Relaxed surfaces of SrHf20Se12 (P2/m)

Miller indices refer to the conventional cell with roughly a = 6.0 Å, b = 3.5 Å, c = 34.8 Å, beta = 93.3°. A slab's termination, or an adsorbate's site, needn't be the most stable one. Unless it was free, the lattice is the bulk crystal's, which may come from another functional.

A (001) slab with Hf20Se10Sr beyond the crystal's formula (Hf80Se46Sr4), relaxed in r2SCAN:
130
Lattice="6.0089 0 0 0 6.9964 0 0 0 84.4242" pbc="T T F"
Sr 3.423 1.162 8.778
Se 0.058 0.078 9.838
Se 5.978 3.398 9.844
Se 2.974 5.264 9.812
Hf 2.027 3.449 11.626
Hf 5.01 5.251 11.553
Hf 2.033 0.033 11.708
Hf 4.977 1.761 11.732
Hf 1.003 5.234 13.944
Hf 1.023 1.763 13.998
Hf 4.013 3.539 13.981
Hf 4.036 6.969 14.001
Se 3.033 1.756 15.875
Se 0.015 3.513 15.884
Se 3.015 5.25 15.889
Se 0.025 6.989 15.883
Hf 1.019 1.753 17.747
Hf 4.022 0.005 17.751
Hf 4.019 3.501 17.754
Hf 1.012 5.251 17.758
Hf 2.011 0.006 20.039
Hf 5.017 1.753 20.038
Hf 2.009 3.501 20.04
Hf 5.012 5.252 20.041
Se 0.002 0.004 21.928
Se 3.007 1.753 21.928
Se 0.002 3.501 21.929
Se 3.005 5.251 21.929
Hf 2.01 0.004 23.815
Hf 5.014 1.753 23.815
Hf 2.01 3.501 23.815
Hf 5.014 5.251 23.815
Hf 4.019 0.003 26.097
Hf 1.015 1.752 26.097
Hf 4.019 3.501 26.097
Hf 1.015 5.251 26.097
Se 0.018 0.003 27.984
Se 3.023 1.752 27.984
Se 0.018 3.501 27.984
Se 3.023 5.25 27.984
Hf 4.019 0.003 29.872
Hf 1.015 1.752 29.872
Hf 4.019 3.501 29.872
Hf 1.015 5.25 29.872
Hf 2.011 0.002 32.16
Hf 5.012 1.752 32.159
Hf 2.011 3.501 32.16
Hf 5.012 5.25 32.159
Se 0.003 0.002 34.024
Se 3.005 1.751 34.031
Se 0.003 3.5 34.024
Se 3.005 5.25 34.031
Hf 2.003 0.002 35.93
Hf 5.02 1.751 35.918
Hf 2.003 3.5 35.93
Hf 5.02 5.249 35.918
Hf 4.03 0.002 38.246
Hf 4.03 3.5 38.246
Hf 1.005 1.751 38.284
Hf 1.005 5.249 38.284
Se 5.99 0.002 40.02
Se 3.062 1.75 40.009
Se 5.99 3.5 40.02
Se 3.062 5.248 40.009
Sr 2.03 0 42.212
Sr 2.03 3.498 42.212
Se 0.997 1.748 44.415
Se 4.078 3.497 44.404
Se 0.997 5.246 44.415
Se 4.078 6.995 44.404
Hf 3.055 1.747 46.14
Hf 3.055 5.246 46.14
Hf 0.029 3.497 46.178
Hf 0.029 6.995 46.178
Hf 5.048 1.747 48.506
Hf 2.056 3.496 48.494
Hf 5.048 5.245 48.506
Hf 2.056 6.995 48.494
Se 1.055 1.747 50.393
Se 4.056 3.496 50.401
Se 1.055 5.245 50.393
Se 4.056 6.994 50.401
Hf 5.056 1.747 52.265
Hf 2.048 3.496 52.264
Hf 5.056 5.245 52.265
Hf 2.048 6.994 52.264
Hf 3.044 1.746 54.552
Hf 0.04 3.496 54.552
Hf 3.044 5.245 54.552
Hf 0.04 6.994 54.553
Se 1.036 1.746 56.441
Se 4.041 3.495 56.441
Se 1.036 5.244 56.44
Se 4.041 6.994 56.441
Hf 3.044 1.746 58.327
Hf 0.04 3.495 58.327
Hf 3.044 5.244 58.327
Hf 0.04 6.993 58.327
Hf 5.054 1.746 60.609
Hf 2.049 3.495 60.609
Hf 5.054 5.244 60.609
Hf 2.049 6.993 60.609
Se 1.054 1.745 62.495
Se 4.057 3.495 62.495
Se 1.052 5.244 62.496
Se 4.057 6.992 62.496
Hf 5.056 1.745 64.383
Hf 2.05 3.496 64.384
Hf 5.051 5.244 64.386
Hf 2.049 6.991 64.385
Hf 3.047 1.745 66.666
Hf 0.04 3.495 66.67
Hf 3.04 5.243 66.677
Hf 0.038 6.992 66.673
Se 4.034 0.007 68.541
Se 1.045 1.747 68.535
Se 4.044 3.484 68.54
Se 1.026 5.24 68.549
Hf 0.023 0.027 70.423
Hf 0.046 3.457 70.443
Hf 3.036 5.233 70.426
Hf 3.056 1.762 70.48
Hf 5.091 5.236 72.692
Hf 2.027 6.964 72.716
Hf 2.032 3.548 72.798
Hf 5.058 1.746 72.871
Se 1.085 1.732 74.612
Se 4.09 3.599 74.58
Se 4.001 6.918 74.587
Sr 0.636 5.835 75.647
